Relaxed point defects in Ti9SnO20 (C2/m)

Each is one defect in a periodic cell, named by the atoms that it adds and removes. Nearby atoms may have rearranged, and its site needn't be the most stable one. Unless it was free, the lattice is the bulk crystal's, which may come from another functional.

Ta in place of one Ti atom (O60Sn3TaTi26, charge +1), loosely relaxed in HSE06:
90
Lattice="0.5487 -6.5214 -7.1676 -6.2471 3.2607 -7.1813 7.3444 3.2607 -7.1539" pbc="T T T"
O 2.359 -0.002 -19.681
Sn 1.36 0.003 -17.896
O 2.744 -1.311 -17.155
O 2.749 1.304 -17.15
O 0.761 3.256 -16.816
Ti 4.031 -0.009 -16.465
O 0.379 -0.002 -16.116
O -1.496 -1.997 -15.772
O 5.306 -1.264 -15.758
Ti -1.528 -0.02 -15.703
Ti -0.211 3.223 -15.062
O 3.021 -0.004 -14.731
O 1.099 -1.999 -14.333
Ti 1.094 0.001 -14.323
O 1.1 1.992 -14.339
O 1.101 4.523 -14.339
O 5.965 -3.261 -13.923
O -0.824 -0.005 -13.934
Ti 2.378 -3.258 -13.616
Ti 2.418 3.228 -13.63
O -1.174 -3.259 -13.327
O 5.617 0 -13.318
O -1.175 3.26 -13.335
Ti -2.994 -3.256 -12.906
O 3.687 -1.996 -12.897
O -3.109 -1.266 -12.911
Ti 3.733 -0.022 -12.936
O -3.105 1.266 -12.918
O 3.693 1.994 -12.901
O 1.814 0.001 -12.544
Ti -1.858 -0.01 -12.157
Ti 4.929 -3.264 -12.132
O 1.439 -3.265 -11.856
O 1.43 3.254 -11.863
O 6.246 -1.951 -11.502
O -0.55 -1.312 -11.512
Ti 6.313 0 -11.453
O -0.551 1.305 -11.513
Ti -0.502 3.255 -11.487
O -0.549 5.215 -11.517
Ti -0.447 -3.265 -11.437
O -2.406 -3.266 -11.095
O 4.387 -0.002 -11.078
O -2.409 3.261 -11.097
Sn 0.826 -0.001 -10.752
O 4.058 -3.263 -10.409
O -2.739 0.001 -10.427
O 4.056 3.265 -10.412
Ti -4.664 -0.002 -10.05
Ti 2.101 3.263 -10.068
O 2.196 -5.217 -9.99
Ti 2.15 -3.255 -10.013
O 2.199 -1.308 -9.992
O 2.199 1.311 -9.994
O -4.6 1.948 -10.004
O 0.208 3.264 -9.651
O 0.219 -3.256 -9.642
Ti -3.282 3.264 -9.373
Ti 3.503 0.011 -9.344
O -0.165 -0.002 -8.962
O -2.044 -1.996 -8.605
O 4.752 -1.267 -8.589
Ti -2.083 0.024 -8.564
O 4.758 1.265 -8.595
O -2.039 1.995 -8.609
Ti 4.641 3.26 -8.588
O 2.824 -3.262 -8.172
O -3.969 -0.001 -8.187
O 2.82 3.258 -8.177
Ti -0.768 -3.226 -7.874
Ti -0.73 3.261 -7.889
O 2.474 0.005 -7.573
O -4.316 3.26 -7.586
O 0.547 -4.525 -7.168
O 0.549 -1.994 -7.167
Ti 0.551 0.005 -7.182
O 0.549 1.998 -7.173
Ta -6.241 3.262 -7.182
O -1.371 0.003 -6.775
Ti 1.858 -3.221 -6.44
Ti 3.179 0.024 -5.803
O -3.658 1.263 -5.747
O 3.144 1.995 -5.734
O 1.27 0 -5.391
Ti -2.388 0.009 -5.031
O 0.887 -3.257 -4.69
O -1.1 -1.306 -4.355
O -1.094 1.309 -4.351
Sn 0.291 -0.005 -3.612
O -0.712 0.001 -1.824

Ta in place of one Ti atom (O60Sn3TaTi26, atomic moments summing to 0.9 μB), loosely relaxed in HSE06:
90
Lattice="0.5487 -6.5214 -7.1676 -6.2471 3.2607 -7.1813 7.3444 3.2607 -7.1539" pbc="T T T"
O 2.361 -0.003 -19.68
Sn 1.358 0.007 -17.899
O 2.736 -1.312 -17.153
O 2.746 1.306 -17.151
O 0.761 3.258 -16.811
Ti 4.027 -0.007 -16.457
O 0.367 0.02 -16.121
O -1.511 -1.985 -15.783
O 5.3 -1.268 -15.754
Ti -1.531 -0.039 -15.713
Ti -0.204 3.207 -15.06
O 3.016 -0.005 -14.736
O 1.026 -1.946 -14.369
Ti 1.093 -0.024 -14.323
O 1.1 2.004 -14.342
O 1.099 4.524 -14.338
O 5.961 -3.261 -13.925
O -0.839 0.013 -13.932
Ti 2.383 -3.261 -13.609
Ti 2.42 3.226 -13.628
O -1.174 -3.261 -13.324
O 5.624 0.017 -13.313
O -1.164 3.242 -13.332
Ti -2.988 -3.257 -12.9
O 3.75 -1.943 -12.867
O -3.107 -1.272 -12.913
Ti 3.739 -0.031 -12.931
O -3.108 1.259 -12.913
O 3.692 2.002 -12.901
O 1.811 0.003 -12.545
Ti 4.899 -3.26 -12.171
Ti -1.85 0.001 -12.177
O 1.437 3.251 -11.87
O 1.426 -3.265 -11.837
O 6.257 -1.944 -11.497
O -0.551 -1.315 -11.518
O -0.553 1.301 -11.51
Ti -0.497 3.276 -11.481
O -0.537 5.21 -11.507
Ti -0.45 -3.265 -11.421
Ti 6.314 -0.016 -11.447
O -2.414 -3.269 -11.09
O 4.392 0.016 -11.074
O -2.402 3.246 -11.093
Sn 0.822 -0.003 -10.754
O 4.05 -3.259 -10.406
O -2.741 -0.005 -10.427
O 4.058 3.265 -10.421
Ti -4.66 0.005 -10.055
Ti 2.103 3.263 -10.073
O 2.199 -5.218 -9.995
Ti 2.153 -3.26 -10.019
O 2.201 -1.307 -9.997
O 2.194 1.308 -9.993
O -4.598 1.949 -10.009
O 0.215 3.26 -9.653
O 0.207 -3.255 -9.629
Ti -3.254 3.261 -9.355
Ti 3.509 0.015 -9.331
O -0.175 -0.027 -8.971
O -2.053 -2.001 -8.604
O 4.749 -1.262 -8.593
Ti -2.085 0.037 -8.575
O 4.753 1.268 -8.59
O -2.055 1.981 -8.615
Ti 4.639 3.259 -8.605
O 2.817 -3.257 -8.171
O -3.973 -0.005 -8.191
O 2.829 3.258 -8.197
Ti -0.768 -3.215 -7.872
Ti -0.687 3.257 -7.859
O 2.472 0.002 -7.579
O -4.313 3.26 -7.587
O 0.544 -4.525 -7.165
O 0.55 -2.006 -7.167
Ti 0.549 0.018 -7.185
O 0.481 1.943 -7.211
Ta -6.24 3.26 -7.186
O -1.382 -0.015 -6.774
Ti 1.859 -3.222 -6.441
Ti 3.187 0.034 -5.802
O -3.654 1.268 -5.752
O 3.208 1.944 -5.705
O 1.271 0 -5.395
Ti -2.377 -0.002 -5.045
O 0.89 -3.257 -4.692
O -1.097 -1.303 -4.356
O -1.092 1.311 -4.354
Sn 0.29 -0.007 -3.611
O -0.708 0.003 -1.829
